Relaxed structures from a DFT study of CH3CH(CH3)OH adsorbed on Ir(111) precovered with 11.6 F per nm²

They can include metastable forms and reference structures, such as a clean host or a free molecule. Learned potentials proposed many of the starting structures, and made any amorphous part.

A slab (C3F12H8Ir96O), relaxed in rev-vdW-DF2 with the first 64 atoms held:
120
Lattice="10.9144 0 0 -5.4572 9.4522 0 0 0 30" pbc="T T F"
Ir 1.364 0.788 6
Ir 4.093 0.788 6
Ir 6.822 0.788 6
Ir 9.55 0.788 6
Ir 0 3.151 6
Ir 2.729 3.151 6
Ir 5.457 3.151 6
Ir 8.186 3.151 6
Ir -1.364 5.514 6
Ir 1.364 5.514 6
Ir 4.093 5.514 6
Ir 6.822 5.514 6
Ir -2.729 7.877 6
Ir 0 7.877 6
Ir 2.729 7.877 6
Ir 5.457 7.877 6
Ir 0 0 8.228
Ir 2.729 0 8.228
Ir 5.457 0 8.228
Ir 8.186 0 8.228
Ir -1.364 2.363 8.228
Ir 1.364 2.363 8.228
Ir 4.093 2.363 8.228
Ir 6.822 2.363 8.228
Ir -2.729 4.726 8.228
Ir 0 4.726 8.228
Ir 2.729 4.726 8.228
Ir 5.457 4.726 8.228
Ir -4.093 7.089 8.228
Ir -1.364 7.089 8.228
Ir 1.364 7.089 8.228
Ir 4.093 7.089 8.228
Ir 0 1.575 10.456
Ir 2.729 1.575 10.456
Ir 5.457 1.575 10.456
Ir 8.186 1.575 10.456
Ir -1.364 3.938 10.456
Ir 1.364 3.938 10.456
Ir 4.093 3.938 10.456
Ir 6.822 3.938 10.456
Ir -2.729 6.301 10.456
Ir 0 6.301 10.456
Ir 2.729 6.301 10.456
Ir 5.457 6.301 10.456
Ir -4.093 8.665 10.456
Ir -1.364 8.665 10.456
Ir 1.364 8.665 10.456
Ir 4.093 8.665 10.456
Ir 1.364 0.788 12.684
Ir 4.093 0.788 12.684
Ir 6.822 0.788 12.684
Ir 9.55 0.788 12.684
Ir 0 3.151 12.684
Ir 2.729 3.151 12.684
Ir 5.457 3.151 12.684
Ir 8.186 3.151 12.684
Ir -1.364 5.514 12.684
Ir 1.364 5.514 12.684
Ir 4.093 5.514 12.684
Ir 6.822 5.514 12.684
Ir -2.729 7.877 12.684
Ir 0 7.877 12.684
Ir 2.729 7.877 12.684
Ir 5.457 7.877 12.684
Ir -0.005 0.008 14.924
Ir 2.754 0.011 14.921
Ir 6.83 2.334 14.915
Ir -1.359 2.362 14.947
Ir 4.097 2.359 14.948
Ir -2.709 4.726 14.892
Ir 5.445 4.708 14.874
Ir -4.082 7.089 14.871
Ir -1.348 7.093 14.936
Ir 4.079 7.095 14.916
Ir 1.37 2.362 14.952
Ir 0.01 4.725 14.951
Ir 2.728 4.721 14.95
Ir 1.367 7.086 14.957
Ir 0.011 9.446 14.955
Ir 2.733 9.448 14.953
Ir 6.819 3.962 17.015
Ir 5.501 6.288 17.033
Ir 0.006 1.558 17.099
Ir 2.732 1.561 17.099
Ir 5.476 1.593 17.104
Ir 8.186 1.593 17.099
Ir -1.396 3.95 17.092
Ir 1.368 3.934 17.103
Ir 4.139 3.955 17.097
Ir -2.76 6.299 17.099
Ir -0.004 6.297 17.097
Ir 2.767 6.296 17.098
Ir -4.091 8.634 17.055
Ir 4.133 8.638 17.095
Ir -1.376 8.655 17.095
Ir 1.379 8.661 17.104
F 0.011 1.539 19.007
F 2.727 1.536 19.006
F 5.495 1.62 19.007
F 8.178 1.615 19.005
F 1.368 3.935 19
F 4.251 4.016 19.017
F -0.015 6.294 19.003
F 2.802 6.292 19.003
F 4.149 8.61 19.014
F -1.368 8.655 19.007
F 1.384 8.658 18.998
F -1.543 4.036 19.07
O -2.804 6.207 19.184
H 6.018 6.212 19.243
H -4.039 8.571 19.173
H -2.356 5.325 19.423
C 6.877 6.51 19.921
C -4.075 7.998 20.151
H 5.897 8.308 20.619
H -3.197 8.349 20.71
H 6.843 4.583 20.908
C 6.816 5.652 21.165
H 5.872 5.849 21.691
H -3.26 5.891 21.837

A slab (C3F12H8Ir96O), relaxed in rev-vdW-DF2 with the first 64 atoms held:
120
Lattice="10.9144 0 0 -5.4572 9.4522 0 0 0 30" pbc="T T F"
Ir 1.364 0.788 6
Ir 4.093 0.788 6
Ir 6.822 0.788 6
Ir 9.55 0.788 6
Ir 0 3.151 6
Ir 2.729 3.151 6
Ir 5.457 3.151 6
Ir 8.186 3.151 6
Ir -1.364 5.514 6
Ir 1.364 5.514 6
Ir 4.093 5.514 6
Ir 6.822 5.514 6
Ir -2.729 7.877 6
Ir 0 7.877 6
Ir 2.729 7.877 6
Ir 5.457 7.877 6
Ir 0 0 8.228
Ir 2.729 0 8.228
Ir 5.457 0 8.228
Ir 8.186 0 8.228
Ir -1.364 2.363 8.228
Ir 1.364 2.363 8.228
Ir 4.093 2.363 8.228
Ir 6.822 2.363 8.228
Ir -2.729 4.726 8.228
Ir 0 4.726 8.228
Ir 2.729 4.726 8.228
Ir 5.457 4.726 8.228
Ir -4.093 7.089 8.228
Ir -1.364 7.089 8.228
Ir 1.364 7.089 8.228
Ir 4.093 7.089 8.228
Ir 0 1.575 10.456
Ir 2.729 1.575 10.456
Ir 5.457 1.575 10.456
Ir 8.186 1.575 10.456
Ir -1.364 3.938 10.456
Ir 1.364 3.938 10.456
Ir 4.093 3.938 10.456
Ir 6.822 3.938 10.456
Ir -2.729 6.301 10.456
Ir 0 6.301 10.456
Ir 2.729 6.301 10.456
Ir 5.457 6.301 10.456
Ir -4.093 8.665 10.456
Ir -1.364 8.665 10.456
Ir 1.364 8.665 10.456
Ir 4.093 8.665 10.456
Ir 1.364 0.788 12.684
Ir 4.093 0.788 12.684
Ir 6.822 0.788 12.684
Ir 9.55 0.788 12.684
Ir 0 3.151 12.684
Ir 2.729 3.151 12.684
Ir 5.457 3.151 12.684
Ir 8.186 3.151 12.684
Ir -1.364 5.514 12.684
Ir 1.364 5.514 12.684
Ir 4.093 5.514 12.684
Ir 6.822 5.514 12.684
Ir -2.729 7.877 12.684
Ir 0 7.877 12.684
Ir 2.729 7.877 12.684
Ir 5.457 7.877 12.684
Ir 0.012 0.008 14.873
Ir 2.754 0.004 14.923
Ir 8.171 0.01 14.908
Ir -1.361 2.365 14.944
Ir 1.378 2.357 14.93
Ir 0.003 4.72 14.946
Ir 2.733 4.701 14.917
Ir 5.463 4.718 14.947
Ir -4.081 7.071 14.922
Ir 1.351 7.092 14.914
Ir 4.109 7.076 14.88
Ir 5.462 0 14.953
Ir 4.109 2.361 14.95
Ir 6.824 2.366 14.955
Ir -2.723 4.721 14.953
Ir -1.366 7.087 14.951
Ir 2.746 6.317 17.031
Ir 4.111 8.648 17.023
Ir 0.004 1.535 17.103
Ir 8.209 1.547 17.095
Ir 2.731 1.561 17.09
Ir 5.468 1.567 17.104
Ir -1.357 3.932 17.093
Ir 1.376 3.939 17.094
Ir 6.82 3.943 17.103
Ir 4.085 3.959 17.098
Ir -2.744 6.317 17.098
Ir 0.03 6.298 17.097
Ir 5.43 6.333 17.098
Ir 1.411 8.64 17.094
Ir -4.119 8.665 17.06
Ir -1.37 8.66 17.099
F 8.209 1.54 19.011
F 2.751 1.586 19.013
F 5.473 1.561 18.999
F 1.34 3.836 19.045
F -1.362 3.934 18.998
F 6.818 3.948 18.999
F 4.064 3.99 19.003
F -2.763 6.338 19.006
F 0.061 6.291 19.002
F 5.339 6.407 19.031
F 1.504 8.592 19.012
F -1.377 8.661 19.007
H -4.09 8.632 19.062
O 0.039 1.578 19.166
H 0.67 2.288 19.482
H 4.448 9.353 19.639
C -0.14 0.428 20.078
C -4.385 8.985 20.108
H 1.974 0.014 20.502
H -4.605 8.041 20.625
H 9.514 1.632 21.344
C -0.511 0.995 21.433
H 0.323 1.58 21.852
H 10.184 0.169 22.124

A slab (C3F12H8Ir96O), relaxed in rev-vdW-DF2 with the first 64 atoms held:
120
Lattice="10.9144 0 0 -5.4572 9.4522 0 0 0 30" pbc="T T F"
Ir 1.364 0.788 6
Ir 4.093 0.788 6
Ir 6.822 0.788 6
Ir 9.55 0.788 6
Ir 0 3.151 6
Ir 2.729 3.151 6
Ir 5.457 3.151 6
Ir 8.186 3.151 6
Ir -1.364 5.514 6
Ir 1.364 5.514 6
Ir 4.093 5.514 6
Ir 6.822 5.514 6
Ir -2.729 7.877 6
Ir 0 7.877 6
Ir 2.729 7.877 6
Ir 5.457 7.877 6
Ir 0 0 8.228
Ir 2.729 0 8.228
Ir 5.457 0 8.228
Ir 8.186 0 8.228
Ir -1.364 2.363 8.228
Ir 1.364 2.363 8.228
Ir 4.093 2.363 8.228
Ir 6.822 2.363 8.228
Ir -2.729 4.726 8.228
Ir 0 4.726 8.228
Ir 2.729 4.726 8.228
Ir 5.457 4.726 8.228
Ir -4.093 7.089 8.228
Ir -1.364 7.089 8.228
Ir 1.364 7.089 8.228
Ir 4.093 7.089 8.228
Ir 0 1.575 10.456
Ir 2.729 1.575 10.456
Ir 5.457 1.575 10.456
Ir 8.186 1.575 10.456
Ir -1.364 3.938 10.456
Ir 1.364 3.938 10.456
Ir 4.093 3.938 10.456
Ir 6.822 3.938 10.456
Ir -2.729 6.301 10.456
Ir 0 6.301 10.456
Ir 2.729 6.301 10.456
Ir 5.457 6.301 10.456
Ir -4.093 8.665 10.456
Ir -1.364 8.665 10.456
Ir 1.364 8.665 10.456
Ir 4.093 8.665 10.456
Ir 1.364 0.788 12.684
Ir 4.093 0.788 12.684
Ir 6.822 0.788 12.684
Ir 9.55 0.788 12.684
Ir 0 3.151 12.684
Ir 2.729 3.151 12.684
Ir 5.457 3.151 12.684
Ir 8.186 3.151 12.684
Ir -1.364 5.514 12.684
Ir 1.364 5.514 12.684
Ir 4.093 5.514 12.684
Ir 6.822 5.514 12.684
Ir -2.729 7.877 12.684
Ir 0 7.877 12.684
Ir 2.729 7.877 12.684
Ir 5.457 7.877 12.684
Ir 5.46 0.001 14.949
Ir -1.355 2.357 14.875
Ir 1.372 2.354 14.943
Ir 6.811 2.363 14.922
Ir 0.024 4.735 14.91
Ir 2.74 4.704 14.919
Ir 5.459 4.724 14.947
Ir 8.177 4.737 14.915
Ir -1.365 7.088 14.947
Ir 1.355 7.093 14.914
Ir 4.117 7.085 14.916
Ir -5.452 9.444 14.928
Ir 2.732 9.429 14.916
Ir 4.098 2.356 14.951
Ir -4.083 7.089 14.951
Ir -2.724 9.45 14.954
Ir -1.358 3.913 17.026
Ir 2.734 6.296 17.036
Ir -0.024 1.593 17.101
Ir 2.73 1.578 17.096
Ir 5.489 1.575 17.098
Ir 8.21 1.585 17.06
Ir 1.357 3.945 17.098
Ir 6.861 3.922 17.094
Ir 4.091 3.952 17.099
Ir -2.713 6.279 17.098
Ir 0.02 6.278 17.094
Ir 5.449 6.297 17.097
Ir 1.39 8.65 17.092
Ir -4.099 8.671 17.096
Ir -1.357 8.658 17.1
Ir 4.083 8.656 17.086
F 2.74 1.581 19.001
F 5.518 1.574 19.005
F 6.903 3.918 19.015
F 1.371 3.97 19.022
F 4.085 3.971 19.004
F 0.025 6.248 19.009
F -2.697 6.256 19.003
F 5.433 6.295 19.002
F 1.414 8.635 19.009
F 4.087 8.604 19.018
F -4.166 8.748 19.042
F -1.356 8.655 18.997
H 8.171 1.573 19.054
O -0.004 1.545 19.166
H 0.302 0.646 19.486
H -0.942 3.293 19.616
C 8.622 1.671 20.1
C -0.915 2.281 20.066
H 8.594 0.652 20.504
H 7.908 2.333 20.607
H 0.751 2.792 21.332
C -0.245 2.341 21.424
H -0.154 1.332 21.857
H -0.855 2.952 22.103

A slab (C3F12H8Ir96O), relaxed in rev-vdW-DF2 with the first 64 atoms held:
120
Lattice="10.9144 0 0 -5.4572 9.4522 0 0 0 30" pbc="T T F"
Ir 1.364 0.788 6
Ir 4.093 0.788 6
Ir 6.822 0.788 6
Ir 9.55 0.788 6
Ir 0 3.151 6
Ir 2.729 3.151 6
Ir 5.457 3.151 6
Ir 8.186 3.151 6
Ir -1.364 5.514 6
Ir 1.364 5.514 6
Ir 4.093 5.514 6
Ir 6.822 5.514 6
Ir -2.729 7.877 6
Ir 0 7.877 6
Ir 2.729 7.877 6
Ir 5.457 7.877 6
Ir 0 0 8.228
Ir 2.729 0 8.228
Ir 5.457 0 8.228
Ir 8.186 0 8.228
Ir -1.364 2.363 8.228
Ir 1.364 2.363 8.228
Ir 4.093 2.363 8.228
Ir 6.822 2.363 8.228
Ir -2.729 4.726 8.228
Ir 0 4.726 8.228
Ir 2.729 4.726 8.228
Ir 5.457 4.726 8.228
Ir -4.093 7.089 8.228
Ir -1.364 7.089 8.228
Ir 1.364 7.089 8.228
Ir 4.093 7.089 8.228
Ir 0 1.575 10.456
Ir 2.729 1.575 10.456
Ir 5.457 1.575 10.456
Ir 8.186 1.575 10.456
Ir -1.364 3.938 10.456
Ir 1.364 3.938 10.456
Ir 4.093 3.938 10.456
Ir 6.822 3.938 10.456
Ir -2.729 6.301 10.456
Ir 0 6.301 10.456
Ir 2.729 6.301 10.456
Ir 5.457 6.301 10.456
Ir -4.093 8.665 10.456
Ir -1.364 8.665 10.456
Ir 1.364 8.665 10.456
Ir 4.093 8.665 10.456
Ir 1.364 0.788 12.684
Ir 4.093 0.788 12.684
Ir 6.822 0.788 12.684
Ir 9.55 0.788 12.684
Ir 0 3.151 12.684
Ir 2.729 3.151 12.684
Ir 5.457 3.151 12.684
Ir 8.186 3.151 12.684
Ir -1.364 5.514 12.684
Ir 1.364 5.514 12.684
Ir 4.093 5.514 12.684
Ir 6.822 5.514 12.684
Ir -2.729 7.877 12.684
Ir 0 7.877 12.684
Ir 2.729 7.877 12.684
Ir 5.457 7.877 12.684
Ir -1.354 2.36 14.872
Ir 1.376 2.362 14.944
Ir 6.809 2.368 14.919
Ir 0.026 4.737 14.915
Ir 8.177 4.736 14.915
Ir -4.088 7.089 14.947
Ir -1.359 7.09 14.949
Ir 1.369 7.084 14.947
Ir 4.102 7.061 14.918
Ir -5.441 9.45 14.893
Ir 0 9.448 14.949
Ir 2.717 9.435 14.88
Ir 4.096 2.361 14.956
Ir 2.74 4.719 14.956
Ir 5.461 4.722 14.954
Ir -2.719 9.451 14.95
Ir -1.36 3.907 17.026
Ir 4.09 8.685 17.019
Ir -0.03 1.579 17.107
Ir 2.73 1.573 17.096
Ir 5.494 1.571 17.098
Ir 8.227 1.564 17.053
Ir 1.348 3.932 17.097
Ir 4.109 3.936 17.107
Ir 6.87 3.916 17.098
Ir -2.719 6.282 17.096
Ir 0 6.281 17.097
Ir 2.747 6.316 17.105
Ir 5.46 6.318 17.1
Ir -4.122 8.675 17.093
Ir -1.361 8.66 17.1
Ir 1.404 8.673 17.094
F 2.74 1.571 19.003
F 5.524 1.569 19.005
F 1.337 3.934 19.014
F 4.119 3.934 19.002
F 6.943 3.888 19.018
F -0.014 6.247 19.002
F -2.709 6.265 19.002
F 2.767 6.344 19.008
F 5.454 6.339 19.005
F -1.363 8.658 18.997
F 1.452 8.688 19.013
H 8.192 1.552 19.115
F -4.236 8.752 19.069
O 0.026 1.503 19.166
H 0.482 0.648 19.46
H -0.952 3.196 19.744
C 8.691 1.484 20.132
C -0.876 2.161 20.127
H 8.739 0.416 20.388
H 7.976 2.007 20.783
H 0.81 2.64 21.379
C -0.171 2.156 21.469
H -0.043 1.128 21.841
H -0.777 2.713 22.197
